Relaxed point defects in PtGa (P63/mmc)

Each is one defect in a periodic cell, named by the atoms that it adds and removes. Nearby atoms may have rearranged, and its site needn't be the most stable one. Unless it was free, the lattice is the bulk crystal's, which may come from another functional.

One Pt vacancy (Ga24Pt23), relaxed in r2SCAN:
47
Lattice="7.5387 0 -5.4827 -3.7693 6.5287 -5.4827 3.7693 6.5287 5.4827" pbc="T T T"
Pt 3.769 6.529 -8.214
Ga 3.805 4.35 -6.805
Ga 1.865 7.587 -6.805
Ga 5.638 7.649 -6.805
Pt 5.704 3.189 -5.475
Pt 1.885 3.264 -5.483
Pt -0.091 6.523 -5.475
Pt 5.694 9.874 -5.475
Pt 3.769 6.529 -5.446
Ga 7.554 2.069 -4.095
Ga 3.764 2.177 -4.116
Ga 1.848 5.445 -4.102
Ga 5.668 5.407 -4.102
Ga -1.985 5.481 -4.095
Ga 0.003 8.709 -4.116
Ga 3.792 8.734 -4.102
Ga 7.541 8.7 -4.116
Ga 5.739 12.036 -4.095
Pt 3.769 0 -2.741
Pt 1.853 3.244 -2.748
Pt 5.656 3.227 -2.735
Pt -1.885 3.264 -2.741
Pt -0.034 6.546 -2.735
Pt 3.769 6.529 -2.741
Pt 7.572 6.512 -2.748
Pt 1.882 9.831 -2.748
Pt 5.686 9.814 -2.735
Ga 1.799 1.021 -1.387
Ga 3.747 4.323 -1.381
Ga 7.535 4.348 -1.367
Ga -0.002 4.358 -1.367
Ga 5.691 7.612 -1.381
Ga 9.524 7.576 -1.387
Ga 1.871 7.651 -1.381
Ga 3.775 10.88 -1.367
Ga -0.015 10.988 -1.387
Pt 1.844 3.183 -0.008
Pt 5.654 3.264 0
Pt 0 6.529 0
Pt 3.769 6.529 -0.037
Pt 7.629 6.534 -0.008
Pt 1.834 9.869 -0.008
Ga 1.901 5.408 1.322
Ga 5.674 5.471 1.322
Ga 3.733 8.707 1.322
Pt 1.885 3.264 2.741
Pt 3.769 6.529 2.731

One Ga vacancy (Ga23Pt24), relaxed in r2SCAN:
47
Lattice="7.5387 0 -5.4827 -3.7693 6.5287 -5.4827 3.7693 6.5287 5.4827" pbc="T T T"
Pt 3.776 6.513 -8.232
Ga 3.833 4.389 -6.853
Ga 1.903 7.619 -6.896
Ga 5.643 7.631 -6.896
Pt 1.905 3.276 -5.497
Pt 5.644 3.278 -5.475
Pt 0.016 6.535 -5.483
Pt 7.525 6.539 -5.483
Pt 3.775 6.573 -5.468
Pt 1.92 9.766 -5.468
Pt 5.613 9.776 -5.468
Pt 7.532 13.042 -5.475
Ga 3.786 2.177 -4.118
Ga 1.897 5.434 -4.112
Ga 5.662 5.426 -4.106
Ga -1.894 5.455 -4.118
Ga -0.017 8.706 -4.106
Ga 7.539 8.719 -4.112
Ga 5.663 11.983 -4.106
Ga 3.769 8.705 -4.042
Pt 1.849 3.238 -2.756
Pt 5.637 3.266 -2.749
Pt 0.002 6.512 -2.741
Pt 3.769 6.505 -2.727
Pt 7.552 6.539 -2.741
Pt 1.864 9.805 -2.727
Pt 5.675 9.805 -2.727
Ga 3.769 4.279 -1.371
Ga 7.532 4.336 -1.413
Ga 1.877 7.613 -1.371
Ga 5.661 7.613 -1.371
Ga -0.064 10.918 -1.371
Ga 3.769 10.89 -1.371
Ga 1.867 1.091 -1.329
Ga 0.007 4.336 -1.329
Ga 9.435 7.631 -1.329
Pt 1.901 3.266 0.007
Pt 3.769 6.505 -0.014
Pt 7.536 6.512 0
Pt 1.864 9.805 -0.014
Ga 3.769 8.705 1.301
Ga 1.877 5.426 1.365
Ga 5.642 5.434 1.371
Pt 1.894 3.278 2.734
Pt 7.523 6.535 2.742
Pt 3.764 6.573 2.727
Pt 1.925 9.776 2.727
